Relaxed structures from a DFT study of Cu at the Σ5 (310)[001] symmetric tilt grain boundary in fcc Al

They can include metastable forms and reference structures, such as a clean host or a free molecule. Learned potentials proposed many of the starting structures, and made any amorphous part.

A periodic cell (Al176Cu), relaxed in r2SCAN with the first 24 atoms held:
177
Lattice="7.9893 6.3161 0 -7.9893 6.3161 0 0 0 28.652" pbc="T T T"
Al -0.998 0.87 0
Al -2.996 2.927 0
Al 0.999 2.927 0
Al -4.993 7.186 0
Al -0.999 7.186 0
Al 2.996 7.186 0
Al -2.996 9.243 0
Al 0.999 9.243 0
Al -2.996 5.407 1.286
Al 0.999 5.407 1.286
Al 4.993 5.407 1.286
Al 0.999 11.723 1.286
Al -0.998 3.461 1.794
Al 2.996 3.46 1.794
Al -0.999 9.777 1.794
Al 2.996 9.777 1.794
Al -0.998 3.461 26.858
Al 2.996 3.46 26.858
Al -0.999 9.777 26.858
Al 2.996 9.777 26.858
Al -2.996 5.407 27.366
Al 0.999 5.407 27.366
Al 4.993 5.407 27.366
Al 0.999 11.723 27.366
Al 1 1.57 2.373
Al -2.996 7.887 2.374
Al 1 7.887 2.371
Al 4.995 7.887 2.374
Al -4.992 6.024 3.035
Al -0.999 6.023 3.032
Al 2.997 6.024 3.031
Al 6.991 6.023 3.034
Al -2.992 4.093 3.714
Al 1.003 4.093 3.716
Al 4.998 4.093 3.714
Al 1.004 10.407 3.717
Al -0.994 2.209 4.292
Al -4.99 8.525 4.292
Al -0.994 8.525 4.29
Al 3.001 8.525 4.29
Al -6.985 6.634 4.933
Al -2.989 6.635 4.939
Al 1.004 6.638 4.93
Al 4.999 6.635 4.938
Al -4.985 4.74 5.565
Al -0.992 4.741 5.564
Al 3.005 4.741 5.562
Al -0.99 11.056 5.564
Al -2.99 2.841 6.2
Al 1.007 2.839 6.203
Al -2.986 9.156 6.2
Al 1.006 9.154 6.206
Al -0.986 0.939 6.822
Al -4.982 7.256 6.822
Al -0.986 7.258 6.825
Al 3.007 7.258 6.825
Al 1.009 5.37 7.449
Al -2.986 5.361 7.47
Al 5.004 5.361 7.471
Al 1.009 11.677 7.462
Al -0.99 3.465 8.085
Al 3.016 3.465 8.085
Al -0.985 9.78 8.096
Al 3.01 9.781 8.096
Al 1.012 1.56 8.721
Al -2.978 7.883 8.719
Al 1.012 7.881 8.736
Al 5.004 7.882 8.719
Al 7.008 5.978 9.35
Al -4.978 5.979 9.35
Al -0.981 5.989 9.351
Al 3.011 5.988 9.352
Al 1.016 4.125 9.946
Al -2.973 4.089 10.018
Al 5.006 4.089 10.018
Al 1.017 10.41 10.007
Al -0.989 2.202 10.567
Al -4.968 8.519 10.567
Al -0.983 8.529 10.593
Al 3.015 8.53 10.595
Al -2.955 6.601 11.232
Al 4.995 6.601 11.232
Al -6.971 6.595 11.265
Al 1.02 6.6 11.277
Al -4.973 4.731 11.927
Al -0.987 4.742 11.931
Al 3.024 4.743 11.933
Al -0.978 11.05 11.926
Al 1.02 2.91 12.35
Al -2.952 2.853 12.543
Al -2.997 9.168 12.543
Al 1.02 9.156 12.525
Al -1.047 0.876 13.01
Al -4.903 7.19 13.009
Al -0.988 7.216 13.033
Al 3.029 7.216 13.034
Cu 1.021 1.487 14.322
Al -0.891 3.391 14.321
Al 2.936 3.39 14.322
Al -0.988 9.69 14.322
Al 3.032 9.687 14.323
Al -2.983 5.435 14.355
Al 5.022 5.438 14.354
Al 1.019 5.523 14.377
Al 1.024 11.608 14.431
Al -1.046 0.893 15.644
Al -4.901 7.209 15.642
Al -0.996 7.231 15.622
Al 3.036 7.23 15.623
Al -2.956 2.866 16.108
Al -3 9.183 16.108
Al 1.017 9.152 16.136
Al 1.018 2.917 16.294
Al -4.975 4.739 16.72
Al -0.987 4.749 16.715
Al 3.021 4.749 16.715
Al -0.978 11.056 16.721
Al -6.972 6.599 17.385
Al -2.961 6.606 17.417
Al 1.017 6.604 17.372
Al 4.995 6.606 17.418
Al -0.989 2.21 18.081
Al -4.971 8.526 18.08
Al -0.986 8.539 18.058
Al 3.014 8.539 18.057
Al -2.973 4.096 18.634
Al 5.005 4.096 18.635
Al 1.016 10.415 18.648
Al 1.014 4.131 18.703
Al -4.98 5.983 19.296
Al -0.983 5.993 19.296
Al 3.009 5.993 19.295
Al 7.008 5.982 19.298
Al 1.014 1.565 19.928
Al -2.979 7.886 19.931
Al 1.014 7.885 19.914
Al 5.006 7.885 19.931
Al -0.992 3.47 20.567
Al 3.015 3.471 20.566
Al -0.987 9.785 20.556
Al 3.009 9.786 20.557
Al -2.983 5.366 21.181
Al 1.011 5.374 21.2
Al 5.006 5.366 21.181
Al 1.012 11.682 21.188
Al -0.989 0.944 21.829
Al -4.985 7.259 21.829
Al -0.99 7.261 21.826
Al 3.004 7.262 21.826
Al 1.007 2.842 22.449
Al 1.007 9.158 22.445
Al -2.989 2.844 22.452
Al -2.987 9.159 22.452
Al -4.988 4.743 23.087
Al -0.995 4.744 23.088
Al 3.003 4.744 23.089
Al -0.992 11.058 23.087
Al -6.984 6.637 23.719
Al -2.988 6.636 23.713
Al 1.005 6.641 23.722
Al 5 6.637 23.713
Al -0.994 2.209 24.361
Al -4.99 8.525 24.361
Al -0.995 8.525 24.363
Al 3 8.525 24.362
Al -2.991 4.092 24.939
Al 1.004 4.091 24.937
Al 4.998 4.092 24.938
Al 1.004 10.406 24.936
Al -4.991 6.026 25.618
Al -0.997 6.025 25.621
Al 2.999 6.025 25.62
Al 6.993 6.024 25.618
Al 1 1.57 26.28
Al -2.994 7.885 26.279
Al 1.001 7.886 26.282
Al 4.997 7.886 26.279

A periodic cell (Al175Cu), relaxed in r2SCAN with the first 24 atoms held:
176
Lattice="7.9893 6.3161 0 -7.9893 6.3161 0 0 0 28.652" pbc="T T T"
Al -0.998 0.87 0
Al -2.996 2.927 0
Al 0.999 2.927 0
Al -4.993 7.186 0
Al -0.999 7.186 0
Al 2.996 7.186 0
Al -2.996 9.243 0
Al 0.999 9.243 0
Al -2.996 5.407 1.286
Al 0.999 5.407 1.286
Al 4.993 5.407 1.286
Al 0.999 11.723 1.286
Al -0.998 3.461 1.794
Al 2.996 3.46 1.794
Al -0.999 9.777 1.794
Al 2.996 9.777 1.794
Al -0.998 3.461 26.858
Al 2.996 3.46 26.858
Al -0.999 9.777 26.858
Al 2.996 9.777 26.858
Al -2.996 5.407 27.366
Al 0.999 5.407 27.366
Al 4.993 5.407 27.366
Al 0.999 11.723 27.366
Al 1 1.571 2.384
Al -2.995 7.886 2.385
Al 1.001 7.888 2.385
Al 4.994 7.887 2.384
Al -4.994 6.021 3.048
Al -0.998 6.022 3.046
Al 2.998 6.022 3.047
Al 6.991 6.022 3.046
Al -2.992 4.094 3.729
Al 1.003 4.095 3.729
Al 4.998 4.095 3.73
Al 1.003 10.41 3.73
Al -0.994 2.21 4.307
Al -4.99 8.526 4.307
Al -0.995 8.527 4.308
Al 3.001 8.527 4.306
Al -6.985 6.636 4.96
Al -2.99 6.637 4.957
Al 1.004 6.638 4.957
Al 5 6.636 4.959
Al -4.987 4.742 5.588
Al -0.991 4.743 5.586
Al 3.004 4.742 5.588
Al -0.991 11.058 5.59
Al -2.99 2.842 6.227
Al 1.007 2.842 6.227
Al -2.988 9.159 6.228
Al 1.005 9.159 6.228
Al -0.987 0.94 6.857
Al -4.981 7.259 6.851
Al -0.988 7.261 6.851
Al 3.006 7.261 6.851
Al -2.987 5.368 7.495
Al 1.009 5.369 7.494
Al 5.001 5.364 7.505
Al 1.009 11.68 7.505
Al -0.985 3.47 8.118
Al 3.015 3.469 8.124
Al -0.986 9.784 8.127
Al 3.005 9.786 8.123
Al 1.017 1.567 8.759
Al -2.98 7.882 8.762
Al 1.01 7.882 8.761
Al 5.002 7.884 8.76
Al -4.983 5.986 9.391
Al -0.984 5.99 9.387
Al 3.015 5.986 9.391
Al 7.006 5.979 9.403
Al -2.982 4.108 10.033
Al 1.019 4.107 10.034
Al 5.026 4.088 10.074
Al 1 10.404 10.073
Al -0.982 2.216 10.597
Al -4.967 8.533 10.616
Al -0.982 8.532 10.619
Al 3.003 8.534 10.617
Al -6.981 6.589 11.293
Al -2.975 6.618 11.306
Al 1.017 6.617 11.307
Al 5.024 6.589 11.296
Al -4.982 4.737 11.957
Al 3.024 4.737 11.958
Al -0.98 4.752 11.957
Al -0.979 11.024 12.062
Al -2.967 2.846 12.512
Al 1.01 2.846 12.512
Al -2.946 9.17 12.636
Al 0.99 9.171 12.636
Al -0.978 0.92 13.038
Al -4.987 7.219 13.041
Al 3.027 7.219 13.042
Al -0.978 7.252 13.048
Al -0.978 3.393 14.323
Al 2.966 3.397 14.322
Al 5.12 5.344 14.332
Al -2.961 5.47 14.346
Cu -0.978 9.624 14.325
Al 3.07 9.713 14.323
Al 0.917 11.662 14.334
Al 1.008 5.47 14.353
Al -0.978 0.923 15.61
Al -4.99 7.226 15.607
Al 3.034 7.227 15.608
Al -0.979 7.264 15.602
Al -2.95 9.176 16.015
Al 0.989 9.176 16.017
Al -2.969 2.852 16.138
Al 1.007 2.853 16.138
Al -0.98 11.027 16.59
Al -4.983 4.742 16.69
Al 3.023 4.742 16.688
Al -0.981 4.759 16.691
Al -2.979 6.625 17.342
Al 1.015 6.623 17.339
Al -6.985 6.594 17.355
Al 5.023 6.593 17.355
Al -4.971 8.539 18.033
Al -0.984 8.539 18.031
Al 3.002 8.541 18.032
Al -0.984 2.222 18.051
Al -2.984 4.114 18.616
Al 1.017 4.113 18.616
Al 5.024 4.093 18.577
Al 0.999 10.409 18.578
Al 7.005 5.983 19.248
Al -4.985 5.99 19.257
Al -0.986 5.993 19.26
Al 3.014 5.99 19.258
Al 1.018 1.57 19.89
Al -2.98 7.885 19.888
Al 1.012 7.887 19.888
Al 5.003 7.887 19.89
Al -0.987 3.472 20.532
Al 3.012 3.472 20.526
Al -0.987 9.789 20.524
Al 3.004 9.789 20.527
Al 5.004 5.368 21.146
Al 1.012 11.684 21.147
Al -2.986 5.372 21.155
Al 1.011 5.372 21.156
Al -0.99 0.943 21.794
Al -4.985 7.263 21.8
Al -0.991 7.265 21.799
Al 3.003 7.263 21.8
Al -2.99 2.844 22.424
Al 1.007 2.843 22.424
Al -2.989 9.162 22.423
Al 1.006 9.162 22.423
Al -4.989 4.745 23.063
Al -0.994 4.745 23.065
Al 3.002 4.745 23.064
Al -0.993 11.061 23.061
Al -6.985 6.64 23.692
Al -2.99 6.64 23.695
Al 1.004 6.641 23.695
Al 5 6.638 23.691
Al -0.995 2.21 24.345
Al -4.99 8.527 24.345
Al -0.994 8.527 24.345
Al 3.001 8.527 24.346
Al -2.992 4.094 24.923
Al 1.004 4.094 24.924
Al 4.997 4.094 24.922
Al 1.003 10.409 24.922
Al -4.992 6.023 25.604
Al -0.996 6.024 25.608
Al 2.999 6.023 25.605
Al 6.993 6.023 25.606
Al 1 1.57 26.269
Al -2.995 7.887 26.268
Al 1 7.887 26.267
Al 4.995 7.886 26.268

A periodic cell (Al175Cu), relaxed in r2SCAN with the first 24 atoms held:
176
Lattice="7.9893 6.3161 0 -7.9893 6.3161 0 0 0 28.652" pbc="T T T"
Al -0.998 0.87 0
Al -2.996 2.927 0
Al 0.999 2.927 0
Al -4.993 7.186 0
Al -0.999 7.186 0
Al 2.996 7.186 0
Al -2.996 9.243 0
Al 0.999 9.243 0
Al -2.996 5.407 1.286
Al 0.999 5.407 1.286
Al 4.993 5.407 1.286
Al 0.999 11.723 1.286
Al -0.998 3.461 1.794
Al 2.996 3.46 1.794
Al -0.999 9.777 1.794
Al 2.996 9.777 1.794
Al -0.998 3.461 26.858
Al 2.996 3.46 26.858
Al -0.999 9.777 26.858
Al 2.996 9.777 26.858
Al -2.996 5.407 27.366
Al 0.999 5.407 27.366
Al 4.993 5.407 27.366
Al 0.999 11.723 27.366
Al 1 1.573 2.382
Al -2.994 7.89 2.384
Al 1 7.889 2.383
Al 4.995 7.889 2.384
Al -4.994 6.026 3.046
Al -0.997 6.026 3.045
Al 2.998 6.025 3.046
Al 6.992 6.025 3.045
Al -2.991 4.098 3.728
Al 1.004 4.099 3.729
Al 4.999 4.098 3.729
Al 1.003 10.415 3.729
Al -0.993 2.216 4.305
Al -4.99 8.532 4.305
Al -0.995 8.533 4.307
Al 3.001 8.533 4.306
Al -6.984 6.643 4.956
Al -2.989 6.645 4.956
Al 1.005 6.645 4.955
Al 4.999 6.643 4.957
Al -4.985 4.751 5.586
Al -0.99 4.751 5.584
Al 3.004 4.751 5.587
Al -0.99 11.064 5.591
Al -2.988 2.852 6.223
Al 1.008 2.852 6.221
Al -2.989 9.166 6.228
Al 1.008 9.165 6.228
Al -0.986 0.953 6.848
Al -4.98 7.271 6.85
Al -0.986 7.268 6.849
Al 3.007 7.271 6.85
Al -2.985 5.377 7.492
Al 1.01 5.378 7.491
Al 5 5.377 7.497
Al 1.012 11.692 7.498
Al -0.984 3.483 8.114
Al 3.014 3.479 8.122
Al -0.984 9.792 8.125
Al 3.007 9.796 8.123
Al 1.017 1.586 8.75
Al -2.971 7.889 8.773
Al 1.003 7.889 8.773
Al 5.005 7.902 8.751
Al -4.971 6.001 9.39
Al -0.984 5.998 9.384
Al 3.007 6.002 9.391
Al 7.008 6.005 9.376
Al -2.969 4.133 10.038
Al 1.009 4.133 10.039
Al 5.024 4.102 10.047
Al 1.006 10.418 10.044
Al -0.98 2.249 10.604
Al -4.973 8.549 10.608
Al 3.012 8.55 10.608
Al -0.98 8.527 10.657
Al -6.981 6.619 11.269
Al -2.949 6.632 11.338
Al 0.995 6.632 11.341
Al 5.024 6.619 11.271
Al -4.98 4.756 11.947
Al -0.976 4.835 12.011
Al 3.025 4.757 11.952
Al -0.979 11.071 11.962
Al -2.956 2.885 12.516
Al 1.005 2.883 12.518
Al -2.969 9.135 12.557
Al 1.017 9.137 12.555
Al -0.978 0.929 13.034
Al -5.025 7.243 13.03
Al 3.07 7.246 13.031
Cu -0.976 7.303 12.955
Al -2.925 5.519 14.15
Al 0.981 5.517 14.152
Al -0.975 3.382 14.336
Al 2.997 3.399 14.323
Al 5.031 5.415 14.319
Al -0.975 9.657 14.301
Al 3.043 9.718 14.325
Al 1.007 11.733 14.329
Al -0.975 7.182 15.45
Al -0.977 0.889 15.61
Al -4.961 7.195 15.598
Al 3.007 7.199 15.6
Al -2.981 2.83 16.129
Al 1.021 2.828 16.125
Al -2.979 9.148 16.104
Al 1.02 9.15 16.105
Al -4.975 4.728 16.707
Al -0.979 4.738 16.682
Al 3.018 4.729 16.704
Al -0.979 11.038 16.684
Al -2.955 6.593 17.324
Al 0.994 6.594 17.325
Al -6.971 6.589 17.361
Al 5.011 6.589 17.362
Al -0.983 2.206 18.047
Al -4.975 8.517 18.04
Al -0.983 8.508 17.995
Al 3.009 8.518 18.042
Al -2.978 4.096 18.609
Al 1.015 4.096 18.608
Al 5.014 4.086 18.61
Al 1.012 10.403 18.61
Al -4.974 5.979 19.263
Al -0.985 5.98 19.261
Al 3.005 5.98 19.264
Al 7.006 5.976 19.264
Al 1.014 1.557 19.898
Al -2.975 7.871 19.883
Al 1.008 7.871 19.884
Al 5.008 7.874 19.898
Al -0.987 3.46 20.533
Al 3.01 3.458 20.531
Al -0.986 9.768 20.52
Al 3.009 9.774 20.532
Al -2.983 5.358 21.156
Al 1.011 5.358 21.156
Al 5.004 5.356 21.155
Al 1.012 11.673 21.155
Al -0.991 0.933 21.803
Al -4.983 7.252 21.802
Al -0.99 7.252 21.8
Al 3.002 7.252 21.802
Al -2.989 2.835 22.429
Al 1.007 2.836 22.428
Al -2.988 9.151 22.423
Al 1.005 9.151 22.425
Al -4.988 4.737 23.067
Al -0.993 4.738 23.066
Al 3.001 4.737 23.067
Al -0.994 11.052 23.063
Al -6.984 6.632 23.696
Al -2.99 6.633 23.696
Al 1.005 6.632 23.696
Al 5 6.632 23.696
Al -0.995 2.204 24.347
Al -4.989 8.52 24.348
Al -0.995 8.521 24.347
Al 3 8.521 24.348
Al -2.991 4.089 24.925
Al 1.004 4.089 24.925
Al 4.998 4.089 24.923
Al 1.003 10.405 24.924
Al -4.991 6.02 25.607
Al -0.996 6.019 25.606
Al 2.998 6.019 25.607
Al 6.993 6.019 25.607
Al 1 1.568 26.27
Al -2.995 7.885 26.27
Al 1.001 7.884 26.27
Al 4.995 7.885 26.27

A periodic cell (Al175Cu), relaxed in r2SCAN with the first 24 atoms held:
176
Lattice="7.9893 6.3161 0 -7.9893 6.3161 0 0 0 28.652" pbc="T T T"
Al -0.998 0.87 0
Al -2.996 2.927 0
Al 0.999 2.927 0
Al -4.993 7.186 0
Al -0.999 7.186 0
Al 2.996 7.186 0
Al -2.996 9.243 0
Al 0.999 9.243 0
Al -2.996 5.407 1.286
Al 0.999 5.407 1.286
Al 4.993 5.407 1.286
Al 0.999 11.723 1.286
Al -0.998 3.461 1.794
Al 2.996 3.46 1.794
Al -0.999 9.777 1.794
Al 2.996 9.777 1.794
Al -0.998 3.461 26.858
Al 2.996 3.46 26.858
Al -0.999 9.777 26.858
Al 2.996 9.777 26.858
Al -2.996 5.407 27.366
Al 0.999 5.407 27.366
Al 4.993 5.407 27.366
Al 0.999 11.723 27.366
Al 1 1.571 2.38
Al -2.995 7.888 2.38
Al 1.002 7.888 2.38
Al 4.995 7.888 2.381
Al -4.992 6.024 3.041
Al -0.997 6.026 3.041
Al 2.997 6.025 3.043
Al 6.992 6.023 3.042
Al -2.992 4.094 3.724
Al 1.002 4.095 3.727
Al 4.998 4.097 3.726
Al 1.003 10.412 3.726
Al -0.994 2.213 4.301
Al -4.991 8.528 4.303
Al -0.993 8.529 4.304
Al 2.999 8.529 4.301
Al -6.984 6.64 4.949
Al -2.991 6.639 4.947
Al 1.004 6.641 4.951
Al 4.998 6.639 4.95
Al -4.986 4.742 5.577
Al -0.991 4.743 5.578
Al 2.999 4.745 5.584
Al -0.988 11.062 5.584
Al -2.988 2.842 6.218
Al 1.007 2.841 6.224
Al -2.988 9.162 6.217
Al 1.005 9.157 6.225
Al -0.982 0.948 6.843
Al -4.977 7.256 6.848
Al -0.992 7.257 6.85
Al 3.004 7.264 6.844
Al -2.986 5.362 7.47
Al 1 5.368 7.489
Al 5.003 5.377 7.48
Al 1.017 11.684 7.49
Al -0.99 3.475 8.113
Al 3.009 3.469 8.113
Al -0.983 9.786 8.112
Al 3.013 9.793 8.114
Al 5.006 7.894 8.75
Al 1.023 1.566 8.758
Al -2.983 7.883 8.751
Al 1 7.884 8.758
Al -4.948 6 9.396
Al -1.016 5.999 9.399
Al 2.996 5.997 9.378
Al 7.02 5.997 9.377
Al -2.977 4.138 10.037
Al 1 4.111 10.034
Al 5.008 4.124 9.996
Al 1.031 10.427 10.03
Al -0.979 2.219 10.598
Al -4.959 8.523 10.591
Al -0.999 8.522 10.59
Al 3.009 8.536 10.597
Cu -2.98 6.664 11.134
Al -6.94 6.601 11.314
Al 0.984 6.602 11.315
Al 5.012 6.604 11.278
Al -1.037 4.749 11.934
Al 3.003 4.74 11.936
Al -4.916 4.751 11.935
Al -0.969 11.056 11.934
Al -2.974 2.821 12.526
Al 1.039 2.83 12.526
Al 1.001 9.146 12.525
Al -2.976 9.184 12.454
Al -0.973 0.898 13.035
Al -4.797 7.187 12.991
Al -1.158 7.183 12.992
Al 3.008 7.216 13.035
Al -0.973 3.383 14.308
Al 3.047 3.365 14.303
Al 1.02 5.43 14.323
Al -1.003 9.681 14.302
Al 3.015 9.701 14.309
Al 1.023 11.748 14.328
Al 5.016 5.442 14.352
Al -2.973 5.403 14.528
Al -0.974 0.907 15.61
Al -4.99 7.219 15.582
Al -0.956 7.22 15.582
Al 3.012 7.225 15.611
Al -2.979 2.84 16.124
Al 1.024 2.85 16.107
Al -2.977 9.155 16.133
Al 1.01 9.168 16.107
Al -4.982 4.738 16.7
Al -0.974 4.738 16.699
Al 3.013 4.737 16.688
Al -0.98 11.053 16.689
Al -2.977 6.602 17.35
Al -6.973 6.602 17.361
Al 1.017 6.603 17.362
Al 5.011 6.595 17.36
Al -0.982 2.217 18.043
Al -4.98 8.529 18.038
Al -0.982 8.529 18.038
Al 3.009 8.535 18.043
Al -2.981 4.101 18.622
Al 1.019 4.098 18.619
Al 5.01 4.098 18.62
Al 1.011 10.415 18.618
Al -4.978 5.987 19.265
Al -0.987 5.987 19.265
Al 3.011 5.985 19.267
Al 7.003 5.984 19.265
Al 1.015 1.563 19.899
Al -2.981 7.88 19.897
Al 1.013 7.88 19.901
Al 5.008 7.881 19.898
Al -0.985 3.467 20.537
Al 3.009 3.466 20.535
Al -0.986 9.783 20.536
Al 3.007 9.783 20.538
Al -2.984 5.366 21.161
Al 1.012 5.365 21.161
Al 5.006 5.365 21.163
Al 1.01 11.681 21.16
Al -0.99 0.942 21.806
Al -4.986 7.259 21.808
Al -0.99 7.259 21.806
Al 3.004 7.258 21.807
Al -2.988 2.841 22.432
Al 1.006 2.841 22.433
Al -2.988 9.157 22.431
Al 1.006 9.157 22.433
Al -4.989 4.742 23.069
Al -0.992 4.742 23.069
Al 3.001 4.741 23.069
Al -0.992 11.059 23.069
Al -6.985 6.637 23.701
Al -2.99 6.637 23.701
Al 1.006 6.637 23.701
Al 5 6.637 23.7
Al -0.994 2.208 24.35
Al -4.99 8.525 24.351
Al -0.993 8.525 24.351
Al 3 8.524 24.351
Al -2.991 4.091 24.926
Al 1.004 4.091 24.928
Al 4.999 4.092 24.927
Al 1.004 10.408 24.928
Al -4.992 6.021 25.609
Al -0.996 6.022 25.609
Al 2.999 6.022 25.609
Al 6.994 6.022 25.609
Al 1 1.57 26.271
Al -2.996 7.886 26.273
Al 1 7.886 26.272
Al 4.995 7.885 26.272

A periodic cell (Al176Cu), relaxed in r2SCAN with the first 24 atoms held:
177
Lattice="7.9893 6.3161 0 -7.9893 6.3161 0 0 0 28.652" pbc="T T T"
Al -0.998 0.87 0
Al -2.996 2.927 0
Al 0.999 2.927 0
Al -4.993 7.186 0
Al -0.999 7.186 0
Al 2.996 7.186 0
Al -2.996 9.243 0
Al 0.999 9.243 0
Al -2.996 5.407 1.286
Al 0.999 5.407 1.286
Al 4.993 5.407 1.286
Al 0.999 11.723 1.286
Al -0.998 3.461 1.794
Al 2.996 3.46 1.794
Al -0.999 9.777 1.794
Al 2.996 9.777 1.794
Al -0.998 3.461 26.858
Al 2.996 3.46 26.858
Al -0.999 9.777 26.858
Al 2.996 9.777 26.858
Al -2.996 5.407 27.366
Al 0.999 5.407 27.366
Al 4.993 5.407 27.366
Al 0.999 11.723 27.366
Al 1.001 1.562 2.365
Al -2.994 7.877 2.367
Al 1 7.878 2.364
Al 4.995 7.878 2.365
Al -4.992 6.009 3.029
Al -0.998 6.01 3.03
Al 2.997 6.01 3.029
Al 6.991 6.008 3.029
Al -2.992 4.075 3.705
Al 1.003 4.071 3.709
Al 4.998 4.07 3.706
Al 1.004 10.387 3.711
Al -0.994 2.184 4.277
Al -4.989 8.499 4.279
Al -0.994 8.5 4.28
Al 2.999 8.501 4.278
Al -6.982 6.604 4.924
Al -2.991 6.605 4.929
Al 1.001 6.605 4.923
Al 4.999 6.605 4.922
Al 3.004 4.706 5.548
Al -0.99 11.022 5.55
Al -4.983 4.706 5.556
Al -0.993 4.705 5.557
Al -2.989 2.807 6.174
Al 1.004 2.796 6.191
Al -2.988 9.114 6.183
Al 1.009 9.114 6.191
Al -0.983 0.896 6.802
Al -4.986 7.209 6.815
Al -0.985 7.208 6.815
Al 3.003 7.213 6.8
Al 1.002 5.308 7.448
Al 5.003 5.314 7.44
Al 1.015 11.624 7.447
Al -2.986 5.312 7.46
Al -0.991 3.404 8.08
Al 3.006 3.403 8.063
Al -0.98 9.719 8.064
Al 3.017 9.721 8.081
Al 0.998 1.5 8.722
Al -2.983 7.811 8.705
Al 1.026 7.815 8.721
Al 5.005 7.848 8.659
Al -4.985 5.919 9.347
Al -0.978 5.92 9.348
Al 2.991 5.923 9.305
Al 7.025 5.924 9.306
Al -2.978 4.014 9.995
Al 0.973 4.021 9.97
Al 5.009 4.024 9.956
Al 1.058 10.337 9.971
Al -4.995 8.44 10.543
Al -0.964 8.439 10.543
Al -0.968 2.133 10.615
Al 2.998 8.448 10.614
Al 5.011 6.61 11.068
Al -2.977 6.475 11.236
Al -6.986 6.564 11.302
Al 1.033 6.564 11.3
Al 2.894 4.622 11.774
Al -0.859 10.936 11.777
Al -4.996 4.669 11.919
Al -0.958 4.67 11.92
Al -2.974 8.955 12.376
Al -2.977 2.791 12.496
Al 1.031 2.766 12.588
Al 1.008 9.079 12.586
Cu 5.012 5.037 12.932
Al -4.953 7.152 13.042
Al -0.997 7.151 13.043
Al 3.153 7.02 13.088
Al 6.871 7.019 13.088
Al -1.002 3.378 14.309
Al 3.16 3.51 14.29
Al 3.041 9.693 14.308
Al -1.118 9.825 14.29
Al 0.998 5.454 14.444
Al 1.039 11.772 14.441
Al -2.976 5.463 14.497
Al 5.01 5.589 15.18
Al -4.963 7.333 15.618
Al -0.986 7.332 15.619
Al -0.899 1.011 15.676
Al 2.936 7.327 15.676
Al 1.048 2.941 16.094
Al 0.982 9.257 16.095
Al -2.979 2.897 16.156
Al -2.978 9.215 16.24
Al -4.98 4.805 16.698
Al -0.978 4.806 16.698
Al 2.965 4.801 16.802
Al -0.936 11.118 16.803
Al -6.942 6.674 17.403
Al -2.978 6.652 17.385
Al 0.986 6.676 17.405
Al 5.01 6.75 17.534
Al -0.967 2.298 18.083
Al -4.985 8.594 18.088
Al -0.979 8.594 18.089
Al 2.99 8.614 18.085
Al -2.982 4.159 18.648
Al 0.996 4.16 18.663
Al 5.007 4.172 18.699
Al 1.029 10.476 18.665
Al -4.97 6.037 19.294
Al -0.996 6.037 19.294
Al 2.995 6.053 19.32
Al 7.017 6.052 19.32
Al 1.013 1.617 19.935
Al -2.983 7.933 19.933
Al 1.011 7.932 19.934
Al 5.005 7.962 19.98
Al -0.987 3.523 20.578
Al 3.003 3.519 20.578
Al -0.983 9.835 20.577
Al 3.005 9.839 20.578
Al -2.985 5.412 21.191
Al 1.004 5.414 21.196
Al 5.004 5.418 21.204
Al 1.014 11.729 21.197
Al -0.987 0.988 21.847
Al -4.986 7.301 21.834
Al -0.994 7.3 21.833
Al 2.997 7.303 21.847
Al -2.991 2.885 22.473
Al 1.005 2.878 22.459
Al -2.989 9.194 22.46
Al 1.005 9.194 22.461
Al -4.99 4.776 23.096
Al -0.993 4.777 23.095
Al 3 4.777 23.095
Al -0.994 11.093 23.095
Al -6.983 6.665 23.726
Al -2.99 6.665 23.721
Al 1.002 6.665 23.726
Al 4.999 6.667 23.729
Al -0.994 2.231 24.37
Al -4.989 8.546 24.366
Al -0.997 8.545 24.366
Al 2.997 8.548 24.371
Al -2.991 4.112 24.945
Al 1.003 4.109 24.942
Al 4.997 4.11 24.941
Al 1.003 10.425 24.941
Al -4.991 6.04 25.628
Al -0.997 6.041 25.627
Al 2.998 6.039 25.628
Al 6.993 6.039 25.627
Al 1 1.577 26.284
Al -2.994 7.892 26.282
Al 0.998 7.894 26.284
Al 4.995 7.892 26.284
